Relaxed structures: AuF2

Sheets with different numbers of (010) layers were taken from layered AuF2, stacked as in the bulk. Each sheet stands free in vacuum, and its atoms and in-plane lattice relaxed.

AuF2 (Cmce), relaxed in r2SCAN+D4:
{"group": "Cmce", "cell": {"a": 5.946, "b": 5.904, "c": 5.211}, "sites": [["Au", "4a", 0, 0, 0], ["F", "8e", 0.25, 0.1141, 0.75]]}

A sheet of AuF2 (Cmce), 1 layer, relaxed in r2SCAN+D3(BJ):
6
Lattice="3.6298 0 0 0 6.3744 0 0 0 14.502" pbc="T T F"
F 2.722 1.594 6.249
F 2.722 4.781 6.249
Au 0 0 7.251
Au 1.815 3.187 7.251
F 0.907 1.594 8.253
F 0.907 4.781 8.253

A sheet of AuF2 (Cmce), 1 layer, relaxed in rVV10:
6
Lattice="3.6025 0 0 0 6.4744 0 0 0 14.502" pbc="T T F"
F 2.702 1.619 6.198
F 2.702 4.856 6.198
Au 0 0 7.251
Au 1.801 3.237 7.251
F 0.901 1.619 8.304
F 0.901 4.856 8.304

A sheet of AuF2 (Cmce), 1 layer, relaxed in r2SCAN+D4:
6
Lattice="3.6153 0 0 0 6.3814 0 0 0 14.502" pbc="T T F"
F 2.711 1.595 6.249
F 2.711 4.786 6.249
Au 0 0 7.251
Au 1.808 3.191 7.251
F 0.904 1.595 8.253
F 0.904 4.786 8.253

A sheet of AuF2 (Cmce), 2 layers, relaxed in r2SCAN+D3(BJ):
12
Lattice="5.1913 0 0 0 5.9767 0 0 0 17.5078" pbc="T T F"
F 3.893 1.494 6.626
F 3.893 4.483 6.626
Au 5.163 0 7.292
Au 2.624 2.988 7.292
F 1.298 1.494 7.892
F 1.298 4.483 7.892
F 3.893 1.494 9.616
F 3.893 4.483 9.616
Au 2.567 0 10.216
Au 0.028 2.988 10.216
F 1.298 1.494 10.881
F 1.298 4.483 10.881

A sheet of AuF2 (Cmce), 2 layers, relaxed in rVV10:
12
Lattice="5.0916 0 0 0 6.0845 0 0 0 17.5078" pbc="T T F"
F 3.819 1.521 6.459
F 3.819 4.563 6.459
Au 5.055 0 7.24
Au 2.582 3.042 7.24
F 1.273 1.521 7.944
F 1.273 4.563 7.944
F 3.819 1.521 9.564
F 3.819 4.563 9.564
Au 2.51 0 10.267
Au 0.036 3.042 10.267
F 1.273 1.521 11.049
F 1.273 4.563 11.049

A sheet of AuF2 (Cmce), 2 layers, relaxed in r2SCAN+D4:
12
Lattice="5.2073 0 0 0 5.9747 0 0 0 17.5078" pbc="T T F"
F 3.905 1.494 6.636
F 3.905 4.481 6.636
Au 5.179 0 7.296
Au 2.632 2.987 7.296
F 1.302 1.494 7.889
F 1.302 4.481 7.889
F 3.905 1.494 9.619
F 3.905 4.481 9.619
Au 2.575 0 10.212
Au 0.028 2.987 10.212
F 1.302 1.494 10.872
F 1.302 4.481 10.872

A sheet of AuF2 (Cmce), 4 layers, relaxed in r2SCAN+D3(BJ):
24
Lattice="5.1818 0 0 0 5.9674 0 0 0 23.5194" pbc="T T F"
F 3.886 1.492 6.656
F 3.886 4.476 6.656
Au 5.152 0 7.335
Au 2.62 2.984 7.335
F 1.295 1.492 7.94
F 1.295 4.476 7.94
F 3.886 1.492 9.604
F 3.886 4.476 9.604
Au 2.592 0 10.284
Au 5.18 2.984 10.284
F 1.295 1.492 10.95
F 1.295 4.476 10.95
F 3.886 1.492 12.57
F 3.886 4.476 12.57
Au 0.001 0 13.236
Au 2.589 2.984 13.236
F 1.295 1.492 13.915
F 1.295 4.476 13.915
F 3.886 1.492 15.579
F 3.886 4.476 15.579
Au 2.562 0 16.185
Au 0.029 2.984 16.185
F 1.295 1.492 16.863
F 1.295 4.476 16.863

A sheet of AuF2 (Cmce), 4 layers, relaxed in rVV10:
24
Lattice="5.1812 0 0 0 6.0428 0 0 0 23.5194" pbc="T T F"
F 3.886 1.511 6.466
F 3.886 4.532 6.466
Au 5.145 0 7.233
Au 2.626 3.021 7.233
F 1.295 1.511 7.914
F 1.295 4.532 7.914
F 3.886 1.511 9.491
F 3.886 4.532 9.491
Au 2.592 0 10.25
Au 5.18 3.021 10.25
F 1.295 1.511 10.997
F 1.295 4.532 10.997
F 3.886 1.511 12.522
F 3.886 4.532 12.522
Au 0.001 0 13.269
Au 2.589 3.021 13.269
F 1.295 1.511 14.028
F 1.295 4.532 14.028
F 3.886 1.511 15.605
F 3.886 4.532 15.605
Au 2.555 0 16.287
Au 0.036 3.021 16.287
F 1.295 1.511 17.053
F 1.295 4.532 17.053

A sheet of AuF2 (Cmce), 4 layers, relaxed in r2SCAN+D4:
24
Lattice="5.2154 0 0 0 5.9605 0 0 0 23.5194" pbc="T T F"
F 3.912 1.49 6.682
F 3.912 4.47 6.682
Au 5.187 0 7.346
Au 2.636 2.98 7.346
F 1.304 1.49 7.94
F 1.304 4.47 7.94
F 3.912 1.49 9.622
F 3.912 4.47 9.622
Au 2.609 0 10.287
Au 5.214 2.98 10.287
F 1.304 1.49 10.941
F 1.304 4.47 10.941
F 3.912 1.49 12.578
F 3.912 4.47 12.578
Au 0.001 0 13.232
Au 2.607 2.98 13.232
F 1.304 1.49 13.898
F 1.304 4.47 13.898
F 3.912 1.49 15.579
F 3.912 4.47 15.579
Au 2.58 0 16.173
Au 0.028 2.98 16.173
F 1.304 1.49 16.837
F 1.304 4.47 16.837
